Relaxed structures: amorphous SiO2/HfO2 with an oxide layer of 75% W and 25% Th

Each slab has the added oxide between SiO2 below and HfO2 above. Learned potentials melted, quenched and relaxed it. DFT then relaxed only its middle, for up to 12 steps.

A slab (Hf24O118Si24Th2W6), relaxed in r2SCAN:
174
Lattice="10.5 0 0 0 10.5 0 0 0 30" pbc="T T F"
O 3.287 2.171 5.12
O 3.533 9.895 5.064
O 1.272 0.677 5.153
O 3.229 7.18 5.413
O 9.991 2.781 5.507
O 2.45 4.68 5.63
Si 2.821 0.724 5.667
O 5.011 3.895 5.807
O 9.232 0.253 5.856
Si 0.002 1.269 5.914
O 7.404 2.807 5.963
Si 3.462 3.5 6.026
Si 3.416 8.642 6.094
Si 2.376 6.126 6.325
Si 8.826 3.444 6.434
O 8.62 5.064 6.533
O 0.836 6.633 6.487
Si 6.089 3.212 6.811
O 1.993 8.897 6.89
O 4.726 8.61 7.027
O 7.237 9.408 6.981
O 6.768 6.92 7.227
Si 8.752 9.887 7.155
O 3.221 0.674 7.273
O 9.786 8.64 7.328
Si 0.744 7.982 7.417
O 0.48 1.343 7.473
O 5.498 1.942 7.633
O 3.233 3.182 7.626
Si 7.53 5.58 7.649
Si 6.188 8.374 7.645
O 3.021 6.167 7.839
O 6.457 4.384 7.862
O 9.069 2.975 7.976
Si 3.953 1.817 8.175
O 8.807 0.345 8.475
Si 9.789 1.639 8.534
O 1.055 7.528 8.945
O 8.108 5.844 9.183
Si 2.522 6.884 9.229
O 6.17 8.21 9.247
O 3.521 8.09 9.547
O 3.838 1.923 9.78
O 4.918 10.227 9.808
O 10.428 1.827 9.985
Si 4.893 8.655 10.119
O 2.505 5.968 10.534
Si 4.818 1.022 10.715
Si 7.825 5.552 10.757
O 6.266 1.673 10.94
O 7.151 4.083 10.882
O 1.602 3.657 10.977
Si 0.752 2.34 11.252
O 9.208 5.466 11.58
O 6.893 6.597 11.577
Si 2.062 5.014 11.74
O 5.012 8.335 11.673
O 1.681 1.169 11.872
Si 6.639 2.943 11.867
O 4.178 0.654 12.135
O 10.173 2.678 12.408
O 9.629 10.496 12.502
Si 6.021 7.49 12.618
O 5.372 3.376 12.717
O 3.278 4.755 12.744
O 0.952 5.614 12.72
Si 2.858 1.034 12.957
O 7.707 2.48 12.992
Si 9.883 5.831 13.002
W 9.197 1.425 13.392
O 9.631 7.334 13.456
O 6.859 8.531 13.52
Si 4.116 3.733 13.634
O 5.094 6.596 13.623
O 3.209 2.373 13.827
O 2.502 10.454 14.128
O 9.434 4.791 14.228
O 7.92 0.279 14.438
Th 10.062 9.092 14.669
O 10.283 1.334 14.797
O 5.051 10.223 14.781
O 7.11 5.723 15.005
O 4.578 4.269 15.086
W 6.755 9.556 15.228
W 5.461 6.251 15.485
O 1.096 7.739 15.532
W 3.502 0.355 15.777
O 7.093 3.309 15.844
W 8.525 4.377 15.818
O 5.761 7.953 15.927
O 8.257 8.491 15.857
O 3.521 6.519 16.04
O 2.104 1.407 16.329
O 4.621 1.612 16.443
O 9.6 3.103 16.5
O 10.2 10.061 16.7
W 1.931 6.808 16.801
O 6.773 10.301 16.849
O 1.103 5.322 16.89
O 3.296 9.513 16.876
Hf 5.315 3.434 17.033
O 5.611 5.435 17.128
Hf 0.277 1.487 17.163
O 8.504 5.525 17.157
Th 8.453 9.239 18.27
O 1.715 7.711 18.389
O 1.058 2.951 18.497
O 6.554 3.17 18.552
O 4.028 3.563 18.629
O 9.53 0.893 18.749
O 1.57 0.374 18.757
O 9.7 7.348 18.814
O 4.264 7.617 18.842
O 4.134 0.483 19.002
Hf 3.102 9.19 19.129
Hf 2.754 2.062 19.236
Hf 8.332 5.87 19.238
O 9.1 3.929 19.252
O 7.12 7.665 19.254
O 7.136 0.226 19.496
Hf 8.052 2.164 19.531
O 6.652 5.41 20.223
O 1.357 5.54 20.242
Hf 5.416 7.189 20.328
Hf 0.338 3.853 20.351
Hf 5.336 3.892 20.354
Hf 0.493 7.325 20.387
Hf 0.328 0.347 20.471
Hf 5.484 0.562 20.499
O 1.677 9.077 20.599
O 9.56 9.265 20.726
O 1.539 2.147 20.819
O 4.534 9.177 20.839
O 4.14 2.188 20.876
O 6.651 2.304 20.927
O 4.263 5.583 20.903
O 9.434 5.838 20.929
O 9.493 2.054 20.977
O 5.406 0.414 22.542
O 5.407 3.912 22.543
O 5.408 7.413 22.539
O 0.158 0.405 22.556
O 0.16 3.906 22.559
O 0.159 7.408 22.559
O 2.879 0.408 22.738
O 8.132 0.418 22.749
O 2.882 3.912 22.741
O 8.133 3.914 22.747
O 2.879 7.411 22.736
O 8.135 7.416 22.748
Hf 3.999 2.161 23.024
Hf 9.25 2.164 23.043
Hf 3.998 5.663 23.023
Hf 9.25 5.664 23.044
Hf 3.998 9.161 23.021
Hf 9.249 9.167 23.042
Hf 1.417 0.407 24.136
Hf 6.658 0.416 24.131
Hf 1.419 3.908 24.138
Hf 6.66 3.915 24.131
Hf 1.418 7.409 24.138
Hf 6.66 7.416 24.128
O 0.127 2.158 24.512
O 5.368 2.168 24.499
O 0.122 5.657 24.516
O 5.367 5.668 24.497
O 0.123 9.165 24.515
O 5.367 9.166 24.495
O 2.569 2.158 24.555
O 7.81 2.168 24.566
O 2.565 5.662 24.555
O 7.807 5.666 24.56
O 2.566 9.156 24.556
O 7.807 9.167 24.561

A slab (Hf24O118Si24Th2W6), relaxed in r2SCAN:
174
Lattice="10.5 0 0 0 10.5 0 0 0 30" pbc="T T F"
O 6.418 1.572 5.07
O 6.151 4.342 5.096
O 4.098 6.416 5.072
O 1.29 6.825 5.116
O 8.534 3.008 5.243
O 9.166 7.465 5.216
O 7.341 9.453 5.377
O 0.769 2.7 5.642
Si 6.956 3.012 5.64
O 6.619 6.899 5.648
O 4.811 10.078 5.635
O 10.021 4.987 5.705
Si 5.498 5.743 5.704
Si 6.309 0.128 5.83
Si 10.364 6.546 5.846
Si 2.75 7.057 5.81
Si 7.791 7.989 5.93
O 2.774 8.665 6.041
O 2.642 0.963 6.1
Si 9.867 3.431 6.051
Si 3.431 10.082 6.464
Si 2.055 2.389 6.598
O 3.116 3.634 6.619
O 5.06 5.32 7.21
O 2.64 6.227 7.204
O 6.863 2.955 7.273
O 6.517 0.387 7.415
O 10.346 6.828 7.457
O 8.091 8.083 7.538
O 9.66 3.035 7.626
Si 3.524 4.917 7.563
O 3.594 10.123 8.071
O 1.585 2.335 8.157
Si 6.589 1.735 8.3
Si 9.029 7.041 8.377
O 8.13 5.674 8.551
Si 0.085 2.399 8.792
O 5.211 2.029 9.103
O 3.298 4.643 9.094
O 10.116 0.902 9.269
O 7.699 1.652 9.466
Si 4.023 9.749 9.594
O 9.757 7.469 9.753
O 5.604 9.462 9.924
Si 7.23 5.644 9.957
O 3.304 8.363 9.984
O 10.404 3.399 10.05
O 5.75 4.998 10.052
Si 8.763 0.641 10.153
O 8.159 9.648 10.163
O 7.046 7.226 10.344
Si 4.174 4.768 10.432
O 3.592 0.561 10.48
Si 4.574 1.859 10.593
Si 6.871 8.816 10.722
O 8.18 4.774 10.966
O 3.955 3.287 11.059
Si 9.715 4.258 11.228
Si 10.421 7.165 11.186
O 3.538 6.005 11.261
Si 2.984 7.543 11.348
O 0.081 5.587 11.456
O 1.38 7.733 11.473
O 9.081 1.013 11.691
O 5.662 1.502 11.743
O 9.35 7.857 12.215
O 6.794 8.869 12.359
O 9.79 3.381 12.591
O 3.691 8.215 12.625
Si 9.022 2 12.962
O 7.501 2.437 13.254
O 6.59 6.499 13.344
W 8.101 7.361 13.516
W 5.72 1.876 13.61
O 4.602 3.142 13.7
O 4.95 0.302 14.063
O 9.168 6.121 14.192
Th 5.145 8.529 14.173
O 9.652 1.273 14.264
O 7.73 8.427 14.92
O 1.367 6.408 15.092
O 4.072 6.591 15.36
O 6.383 2.133 15.474
O 2.83 8.955 15.734
Si 9.423 1.382 15.883
O 2.91 2.28 16.166
O 8.917 2.917 16.17
O 7.634 5.087 16.161
Th 9.958 5.396 16.218
W 2.611 7.186 16.154
O 5.664 9.327 16.359
O 8.56 0.169 16.479
O 0.384 1.292 16.636
W 6.908 3.497 16.578
O 9.322 7.4 17.017
O 5.229 4.033 17.063
Hf 7.787 8.881 17.102
Hf 4.036 9.688 17.422
W 1.861 2.099 17.484
O 1.293 6.656 17.515
O 0.867 3.748 17.63
O 3.684 7.677 17.789
O 6.665 7.428 17.926
O 2.256 0.287 18.142
O 4.956 0.866 18.207
O 7.214 3.009 18.25
O 3.137 2.706 18.897
O 9.294 5.459 18.901
Hf 10.465 7.249 18.911
O 9.392 9.056 18.907
O 7.13 9.988 18.934
Hf 5.16 3.629 19.073
O 3.984 5.377 19.104
Hf 5.319 6.996 19.218
O 4.635 9.146 19.431
O 0.637 1.953 19.471
Hf 0.303 10.447 19.626
Hf 0.119 3.994 19.685
O 1.372 8.609 19.681
O 6.369 5.117 19.752
W 5.769 0.448 19.855
O 1.093 5.812 19.965
O 6.058 2.151 20.232
Hf 2.858 5.337 20.746
Hf 8.058 5.65 20.664
O 6.787 7.422 20.673
Hf 8.073 9.041 20.666
Hf 3.004 9.106 20.73
Hf 2.54 2.042 20.778
O 4.121 0.436 21.037
O 9.365 7.28 20.972
O 1.696 0.191 21.055
O 1.529 3.718 21.126
O 4.083 3.657 21.11
O 9.225 3.986 21.085
O 3.818 7.207 21.077
O 9.516 10.488 21.105
O 6.643 10.317 21.326
O 2.945 1.984 22.816
O 8.195 1.984 22.819
O 2.945 5.486 22.817
O 8.195 5.485 22.819
O 2.946 8.984 22.816
O 8.196 8.983 22.818
O 0.223 1.981 23.019
O 5.474 1.984 23.014
O 0.223 5.481 23.017
O 5.474 5.483 23.013
O 0.224 8.982 23.016
O 5.473 8.984 23.013
Hf 4.363 0.235 23.301
Hf 9.612 0.23 23.303
Hf 4.362 3.734 23.299
Hf 9.611 3.731 23.305
Hf 4.361 7.233 23.299
Hf 9.611 7.231 23.304
Hf 1.699 1.981 24.404
Hf 6.948 1.982 24.404
Hf 1.699 5.48 24.404
Hf 6.948 5.482 24.404
Hf 1.7 8.98 24.403
Hf 6.947 8.983 24.403
O 0.554 0.23 24.829
O 2.996 0.233 24.773
O 5.803 0.234 24.826
O 8.245 0.232 24.776
O 0.553 3.731 24.831
O 2.994 3.733 24.772
O 5.803 3.734 24.827
O 8.244 3.734 24.777
O 0.555 7.231 24.828
O 2.995 7.234 24.775
O 5.803 7.234 24.825
O 8.244 7.234 24.778

A slab (Hf24O118Si24Th2W6), relaxed in r2SCAN:
174
Lattice="10.5 0 0 0 10.5 0 0 0 30" pbc="T T F"
O 2.559 4.74 5.044
O 5.259 4.156 5.114
O 4.433 6.752 5.058
O 10.474 4.151 5.381
Si 4.066 5.213 5.492
O 2.59 8.597 5.491
O 5.955 1.586 5.598
O 5.133 9.379 5.554
O 7.864 3.404 5.792
O 10.284 9.016 5.769
Si 4.122 8.143 5.897
Si 6.244 3.152 5.978
Si 1.242 4.993 5.996
O 0.971 6.608 6.027
O 7.634 10.082 6.055
Si 6.064 0.06 6.212
Si 1.165 8.214 6.198
Si 9.262 3.897 6.456
Si 8.955 9.348 6.694
O 3.843 5.244 7.091
O 9.126 5.378 7.098
O 8.441 7.936 7.268
O 5.896 3.523 7.524
O 1.379 4.453 7.547
O 4.256 7.725 7.495
O 5.434 0.229 7.712
O 9.848 2.943 7.67
O 1.408 8.662 7.731
O 6.817 6.023 7.872
Si 8.358 6.497 7.948
O 9.446 10.3 7.908
Si 3.867 6.323 8.285
Si 0.545 3.571 8.645
Si 6.134 4.733 8.585
O 2.46 6.614 9.023
Si 5.568 0.853 9.218
O 7.25 1.051 9.244
Si 1.712 8.075 9.195
Si 8.597 0.12 9.295
O 1.744 2.643 9.291
O 4.876 5.516 9.262
O 8.75 6.631 9.5
O 4.498 2.131 9.552
O 7.274 4.239 9.709
O 10.096 4.178 9.829
O 0.287 8.103 9.932
O 8.183 9.113 9.888
O 2.704 8.872 10.192
O 5.277 10.139 10.207
O 9.685 0.657 10.343
Si 3.056 2.645 10.297
Si 9.261 7.92 10.35
Si 8.653 4.096 10.676
O 2.977 4.211 10.907
Th 5.849 8.378 11.308
O 2.896 1.55 11.474
O 8.62 2.664 11.456
O 4.645 6.186 11.601
Si 9.517 1.371 11.81
Si 3.121 5.581 11.814
O 2.134 6.917 11.83
Si 2.591 8.555 11.819
O 8.74 5.164 11.867
O 9.066 7.798 11.909
O 0.497 1.683 12.352
O 1.707 9.788 12.424
O 4.045 8.631 12.469
Si 1.899 0.923 12.598
O 6.657 6.721 12.839
O 6.515 9.859 12.773
O 8.886 0.362 12.901
O 6.036 4.01 13.291
Hf 8.673 6.465 13.346
O 3.44 5.126 13.362
W 5.296 5.53 13.435
O 2.482 1.286 14.059
W 7.647 10.09 14.146
O 8.178 8.404 14.31
O 0.976 3.83 14.37
O 7.416 1.802 14.461
O 10.263 6.297 14.551
O 8.484 4.514 14.788
O 5.547 6.183 15.089
W 10.39 4.644 15.395
O 6.357 10.173 15.415
Si 2.672 1.317 15.652
O 9.114 10.423 15.728
W 7.779 2.89 15.806
O 4.262 1.5 16.133
O 2.162 10.376 16.218
O 9.595 2.933 16.302
O 4.006 4.605 16.307
O 6.442 3.861 16.409
O 2.079 2.494 16.59
O 0.587 4.901 17.011
W 5.3 5.828 17.016
O 7.48 1.472 17.078
Hf 5.604 0.437 17.226
O 4.209 7.161 17.304
O 6.954 6.521 17.37
W 8.74 10.152 17.442
Hf 3.817 3.189 17.616
O 9.61 8.658 17.823
Si 2.499 9.982 17.759
O 7.052 9.499 17.873
O 4.133 9.754 17.932
O 1.883 8.57 18.207
Th 0.357 2.933 18.529
O 9.513 0.779 18.644
O 5.224 1.931 18.636
O 5.055 4.843 18.596
O 2.039 0.712 18.73
O 2.503 3.645 18.999
O 9.003 3.76 19.098
O 9.256 6.472 19.14
Hf 7.552 7.598 19.156
Hf 3.633 7.711 19.335
O 2.057 6.388 19.354
Hf 0.4 7.667 19.509
O 5.62 7.324 19.581
O 8.255 9.111 20.148
O 0.394 9.426 20.471
Hf 5.63 2.319 20.639
O 0.51 4.12 20.597
Hf 9.135 5.027 20.621
O 3.198 9.106 20.552
Hf 2.15 0.227 20.748
O 6.9 3.919 20.694
Hf 2.373 4.881 20.712
Hf 5.628 5.465 20.689
Hf 9.179 0.207 20.768
O 4.257 3.921 20.925
O 7.49 6.455 21.017
O 7.396 1.291 21.107
O 0.376 1.382 21.119
O 3.81 6.459 21.125
O 3.847 1.341 21.173
O 0.235 6.609 21.206
O 2.128 0.075 22.818
O 5.626 0.076 22.818
O 9.13 0.076 22.819
O 2.127 5.327 22.817
O 5.628 5.327 22.817
O 9.129 5.326 22.816
O 2.128 2.601 23.01
O 5.628 2.602 23.013
O 9.125 2.602 23.01
O 2.127 7.853 23.009
O 5.628 7.853 23.012
O 9.127 7.852 23.01
Hf 0.376 1.487 23.3
Hf 3.877 1.486 23.301
Hf 7.376 1.487 23.302
Hf 0.377 6.737 23.299
Hf 3.877 6.738 23.299
Hf 7.377 6.738 23.299
Hf 2.128 4.073 24.4
Hf 5.628 4.073 24.4
Hf 9.127 4.074 24.4
Hf 2.128 9.323 24.401
Hf 5.628 9.323 24.402
Hf 9.129 9.323 24.402
O 0.378 0.117 24.776
O 3.877 0.117 24.776
O 7.377 0.116 24.775
O 0.377 2.926 24.823
O 3.877 2.926 24.826
O 7.377 2.925 24.828
O 0.376 5.367 24.773
O 3.876 5.367 24.773
O 7.379 5.366 24.773
O 0.378 8.175 24.825
O 3.877 8.175 24.825
O 7.378 8.175 24.827

A slab (Hf24O118Si24Th2W6), relaxed in r2SCAN:
174
Lattice="10.5 0 0 0 10.5 0 0 0 30" pbc="T T F"
O 8.712 0.802 5.002
O 0.924 1.578 5.117
O 3.571 0.845 5.169
O 9.361 3.34 5.244
O 3.072 6.178 5.158
O 2.744 3.464 5.258
O 8.337 8.736 5.444
O 6.132 10.405 5.4
Si 9.87 1.815 5.582
O 0.664 5.128 5.565
O 4.128 8.732 5.628
Si 2.43 1.911 5.686
O 8.807 6.131 5.654
Si 7.721 10.218 5.746
Si 2.249 4.91 5.806
Si 4.583 10.281 5.927
Si 9.651 4.77 5.988
Si 3.612 7.319 6.214
Si 8.448 7.494 6.484
O 4.711 6.505 7.093
O 9.931 1.533 7.186
O 7.008 7.413 7.178
O 2.352 7.602 7.224
O 2.51 1.845 7.313
O 2.392 4.998 7.431
O 7.852 10.403 7.358
O 4.439 0.126 7.53
O 9.295 4.494 7.561
O 9.434 7.773 7.762
O 7.606 2.42 7.854
O 6.715 4.896 7.942
Si 8.604 1.15 8.039
Si 6.062 6.389 7.953
Si 3.667 1.329 8.332
Si 7.96 3.932 8.313
Si 2.115 6.365 8.263
O 4.771 2.489 8.708
O 0.744 6.621 9.037
Si 9.815 7.336 9.259
O 3.183 6.591 9.464
O 6.019 6.888 9.5
O 8.991 0.704 9.563
O 3.199 0.66 9.721
O 8.27 3.81 9.893
Si 4.402 3.247 10.139
O 9.013 6.2 10.079
O 9.648 8.666 10.127
O 2.841 3.682 10.283
O 5.249 4.576 10.346
O 0.348 4.176 10.393
Si 9.336 4.725 10.702
Si 9.402 10.142 10.737
Si 5.577 6.095 10.817
Si 2.88 7.044 10.998
Si 3.89 0.699 11.207
Si 1.715 4.326 11.24
O 2.237 8.51 11.214
O 4.643 2.141 11.312
O 0.351 10.473 11.38
O 1.931 5.895 11.618
O 4.386 6.879 11.617
O 4.902 10.002 11.562
O 6.633 5.8 12.032
O 8.347 10.155 11.952
Si 1.618 9.773 12.073
O 2.644 0.52 12.213
O 9.219 4.62 12.283
O 1.616 3.612 12.731
O 6.562 8.496 13.008
Si 5.277 9.537 13.102
O 4.072 4.513 13.281
Si 7.624 9.74 13.361
W 5.8 5.108 13.566
O 1.302 9.193 13.56
O 6.306 0.228 13.706
Hf 10.288 3.926 13.791
O 3.948 9.094 13.879
O 6.646 3.725 14.204
O 9.059 2.55 14.328
O 3.807 1.95 14.446
W 2.992 3.432 14.483
O 2.631 6.757 14.462
O 8.595 9.587 14.616
O 10.444 5.614 14.719
O 5.816 6.285 14.783
W 2.348 8.366 14.902
O 1.29 3.005 15.121
O 3.545 4.191 15.984
O 0.897 8.188 16.001
Th 7.843 2.474 16.063
O 3.537 8.915 16.355
O 8.693 7.139 16.452
O 2.097 0.802 16.63
O 9.741 1.104 16.625
O 7.172 4.686 16.61
Hf 10.418 5.882 16.636
O 9.896 3.914 16.757
Th 9.087 9.486 16.819
O 7.251 0.448 16.878
Hf 0.664 2.367 17.113
O 6.08 7.297 17.285
O 1.693 5.79 17.353
O 4.674 1.127 17.482
W 7.437 6.176 17.476
W 3.382 10.364 17.461
Hf 3.174 4.783 18.088
O 5.082 3.97 18.244
O 2.197 2.982 18.323
O 9.099 5.994 18.572
Hf 6.352 0.483 18.681
O 7.428 2.511 18.682
O 7.435 9.134 18.724
O 4.861 9.544 18.8
O 2.303 9.829 18.764
O 3.977 6.502 18.93
O 10.362 2.265 19.071
O 10.067 9.489 19.064
O 6.744 5.796 19.221
Hf 5.634 7.761 19.37
W 5.923 3.533 19.763
O 5.319 1.888 20.063
O 2.38 4.715 20.073
Hf 1.414 2.903 20.285
O 7.553 0.6 20.404
Hf 8.794 2.291 20.416
Hf 1.158 9.843 20.417
Hf 8.579 9.301 20.496
Hf 8.458 6.048 20.589
O 2.051 1.101 20.668
O 7.582 3.988 20.713
O 7.267 7.669 20.724
Hf 3.01 6.523 20.753
O 1.839 8.004 20.755
O 10.193 3.917 21.03
O 4.938 4.366 20.997
O 9.982 0.53 21.113
O 4.675 7.614 21.099
O 9.748 7.613 21.053
O 3.468 2.427 22.688
O 8.723 2.445 22.688
O 3.474 5.916 22.694
O 8.726 5.945 22.686
O 3.467 9.44 22.697
O 8.72 9.434 22.695
O 0.745 2.438 22.889
O 5.997 2.436 22.875
O 0.753 5.939 22.886
O 5.999 5.933 22.877
O 0.746 9.436 22.902
O 5.992 9.437 22.891
Hf 4.876 0.688 23.178
Hf 10.134 0.688 23.18
Hf 4.877 4.183 23.172
Hf 10.133 4.191 23.173
Hf 4.885 7.682 23.175
Hf 10.133 7.686 23.185
Hf 2.217 2.434 24.277
Hf 7.462 2.441 24.268
Hf 2.216 5.93 24.279
Hf 7.467 5.936 24.268
Hf 2.218 9.434 24.285
Hf 7.465 9.438 24.276
O 8.753 0.695 24.642
O 3.507 4.174 24.648
O 8.754 4.195 24.639
O 3.509 7.678 24.642
O 1.066 0.689 24.71
O 3.507 0.687 24.654
O 6.314 0.693 24.701
O 1.064 4.189 24.706
O 6.312 4.187 24.697
O 1.068 7.681 24.715
O 6.318 7.684 24.7
O 8.757 7.687 24.651

A slab (Hf24O118Si24Th2W6), relaxed in r2SCAN:
174
Lattice="10.5 0 0 0 10.5 0 0 0 31" pbc="T T F"
O 4.519 5.859 5.44
O 4.384 8.617 5.542
O 6.736 7.377 5.579
O 4.951 3.143 5.774
O 8.844 5.83 5.917
O 5.227 0.574 5.976
Si 5.155 7.275 5.963
O 8.979 3.137 6.116
O 2.621 10.382 6.229
O 0.638 4.596 6.373
Si 4.517 4.554 6.431
Si 4.161 9.939 6.448
Si 8.043 7.101 6.514
O 8.569 0.456 6.622
Si 9.541 4.578 6.633
O 9.036 8.365 6.576
O 1.422 2.11 6.684
Si 5.426 1.963 6.791
Si 8.461 1.982 7.138
O 3.075 4.313 7.124
Si 1.624 3.633 7.238
Si 1.598 0.597 7.264
O 6.899 2.22 7.357
Si 9.264 9.726 7.412
O 5.689 4.797 7.538
O 0.322 10.137 7.457
O 5.017 7.252 7.589
O 7.51 6.721 8.011
O 4.508 1.939 8.145
O 4.37 9.854 8.087
O 9.303 4.631 8.266
Si 6.006 6.187 8.31
O 9.339 2.092 8.519
O 2.257 0.732 8.743
O 1.1 3.578 8.791
Si 3.866 0.668 8.929
O 8.564 9.489 8.88
Si 10.008 3.449 9.151
O 5.739 5.88 9.863
Si 8.982 9.771 10.44
O 10.379 0.112 10.45
O 4.281 0.561 10.461
O 3.205 5.857 10.512
O 9.918 3.519 10.731
Si 4.682 5.262 10.931
O 0.657 6.69 10.983
O 9.15 8.3 11.096
O 4.64 3.727 11.355
O 8.653 5.718 11.487
O 8.052 0.038 11.574
Si 2.014 6.037 11.579
Si 9.729 6.96 11.704
Si 0.683 0.453 11.821
O 2.097 10.225 11.754
Si 3.69 0.038 11.87
Si 0.411 3.473 12.011
O 1.039 2.014 12.08
O 1.593 4.555 12.106
O 4.235 9.031 12.178
O 5.045 6.002 12.343
O 2.54 6.978 12.794
O 7.063 3.929 12.928
O 4.069 1.063 13.028
O 10.224 10.461 13.026
Si 8.588 0.006 13.155
O 9.856 3.811 13.211
W 8.412 4.976 13.21
O 9.795 6.778 13.331
Si 3.521 8.155 13.318
Th 4.759 3.07 13.58
O 7.187 6.647 13.616
Si 5.613 6.372 13.785
O 8.222 1.32 14.036
O 8.058 9.245 13.979
O 4.718 7.624 14.289
O 2.602 9.037 14.336
O 3.126 3.953 14.857
O 5.354 5.235 14.899
O 8.482 5.129 15.052
O 6.166 2.362 15.224
Th 8.639 7.603 15.272
O 0.101 8.845 15.264
Si 7.624 1.776 15.485
O 2.247 6.8 15.767
W 1.704 8.508 15.899
O 8.697 2.948 16.093
Hf 3.66 5.252 16.122
O 7.752 0.693 16.685
O 9.898 6.066 16.777
O 2.559 9.886 16.78
O 3.081 2.027 17.005
W 8.617 4.511 17.053
O 7.37 6.009 17.082
O 7.409 8.495 17.083
O 4.704 7.058 17.213
O 4.578 4.129 17.624
O 0.876 8.11 17.633
O 5.073 0.067 17.666
O 2.249 4.923 17.734
W 3.431 0.589 17.939
W 6.237 7.253 18.048
O 7.51 3.77 18.286
O 9.982 4.255 18.312
Hf 7.368 10.195 18.326
Hf 0.663 6.038 18.358
W 3.313 3.557 18.801
O 1.629 2.799 19.075
O 6.148 8.697 19.172
O 9.174 9.773 19.298
O 2.216 10.422 19.326
O 3.989 1.902 19.357
O 6.216 6.1 19.424
O 9.799 7.089 19.619
Hf 0.502 8.855 19.56
O 6.542 1.018 19.696
O 1.966 7.271 19.698
O 9.174 1.756 19.89
Hf 7.371 2.894 20.192
O 3.455 4.63 20.232
Hf 0.105 3.084 20.269
O 0.786 5.016 20.511
O 8.873 4.191 20.869
O 6.015 3.955 21.095
Hf 9.464 6.052 21.338
Hf 2.34 6.165 21.278
O 4.112 9.698 21.311
O 0.56 9.868 21.297
Hf 9.142 0.282 21.371
Hf 2.616 0.454 21.409
Hf 5.889 5.84 21.402
Hf 5.826 0.208 21.494
O 7.547 9.682 21.601
O 0.743 1.972 21.803
O 4.181 6.813 21.834
O 7.636 6.759 21.828
O 4.141 1.653 21.943
O 7.603 1.759 21.94
O 0.633 7.074 21.967
O 5.895 0.55 23.544
O 9.389 0.549 23.544
O 2.402 0.552 23.543
O 2.399 5.808 23.518
O 5.892 5.803 23.522
O 9.391 5.805 23.519
O 2.399 3.078 23.728
O 5.894 3.076 23.738
O 9.395 3.075 23.733
O 2.401 8.335 23.716
O 5.904 8.333 23.719
O 9.399 8.333 23.717
Hf 0.647 1.964 24.025
Hf 4.146 1.96 24.03
Hf 7.644 1.962 24.031
Hf 0.65 7.218 23.996
Hf 4.151 7.216 23.998
Hf 7.649 7.215 24
Hf 2.398 4.556 25.107
Hf 5.895 4.556 25.114
Hf 9.396 4.556 25.109
Hf 2.402 9.794 25.12
Hf 5.901 9.794 25.123
Hf 9.399 9.794 25.122
O 0.648 0.589 25.495
O 4.148 0.588 25.504
O 7.644 0.59 25.505
O 0.649 3.408 25.543
O 7.647 3.409 25.548
O 0.646 5.848 25.468
O 4.144 5.848 25.475
O 7.644 5.848 25.477
O 0.651 8.646 25.534
O 4.152 8.644 25.534
O 7.653 8.645 25.539
O 4.143 3.406 25.55
